Relaxed surfaces of MoWO6 (P-1)

Miller indices refer to the conventional cell with roughly a = 5.4 Å, b = 5.3 Å, c = 7.7 Å, alpha = 90.0°, beta = 91.0°, gamma = 90.0°. A slab's termination, or an adsorbate's site, needn't be the most stable one. Unless it was free, the lattice is the bulk crystal's, which may come from another functional.

A (110) slab (10 Mo, 60 O and 10 W atoms), relaxed in r2SCAN+rVV10 with the first 32 atoms held:
80
Lattice="7.1773 0 0 0.2174 7.5786 0 0 0 33.8396" pbc="T T F"
O 5.287 0.244 13.359
W 2.129 1.746 13.376
O 0.24 1.767 13.449
O 3.987 5.514 13.44
Mo 2.102 5.591 13.439
O 1.811 3.877 13.562
O 6.119 5.653 14.949
O 5.386 2.527 14.95
O 2.428 1.644 15.1
O 1.913 6.096 15.102
O 6.003 0.294 16.488
O 0.397 2.404 16.602
O 4.045 6.236 16.61
Mo 5.93 6.159 16.611
W 5.686 2.425 16.674
O 2.528 3.927 16.691
O 5.502 4.11 17.149
O 3.984 1.801 17.23
Mo 2.099 1.878 17.229
O 0.455 5.633 17.238
W 2.343 5.612 17.166
O 1.808 0.164 17.351
O 6.116 1.94 18.738
O 5.601 6.393 18.74
O 1.91 2.384 18.891
O 2.643 5.51 18.889
O 6.218 4.159 20.277
Mo 5.927 2.446 20.4
O 4.042 2.523 20.399
O 0.612 6.269 20.391
O 2.525 0.214 20.48
W 5.9 6.29 20.463
O 5.297 2.416 7.17
O 5.904 5.681 7.192
O 0.293 2.129 8.814
W 5.515 2.269 8.836
O 3.762 6.032 8.822
Mo 5.716 6.011 8.813
O 5.664 0.204 8.861
O 2.223 3.822 9.057
O 3.709 1.826 9.326
O 0.371 5.705 9.343
O 5.476 3.997 9.356
W 2.186 5.498 9.621
O 1.762 0.062 9.74
Mo 1.884 1.813 9.676
O 5.888 1.845 11.116
O 5.404 6.213 11.132
O 1.663 2.297 11.312
O 2.475 5.308 11.314
O 6.002 4.008 12.708
Mo 5.713 2.287 12.783
O 3.817 2.365 12.798
O 0.411 6.11 12.788
O 2.308 0.065 12.87
W 5.688 6.135 12.853
O 5.503 0.393 20.969
W 2.341 1.902 20.987
O 4.212 5.671 21.042
O 0.441 1.926 21.051
O 2.028 4.028 21.132
Mo 2.316 5.75 21.057
O 5.554 2.728 22.526
O 6.366 5.74 22.528
O 2.626 1.824 22.708
O 2.141 6.192 22.724
O 6.049 0.396 24.099
W 5.843 2.538 24.218
Mo 6.146 6.224 24.164
O 0.481 2.331 24.496
O 2.553 4.04 24.483
O 4.32 6.21 24.514
O 5.806 4.215 24.783
O 2.148 0.254 24.979
Mo 2.313 2.026 25.026
O 4.267 2.005 25.018
W 2.514 5.768 25.003
O 0.559 5.908 25.026
O 2.125 2.356 26.648
O 2.732 5.621 26.67
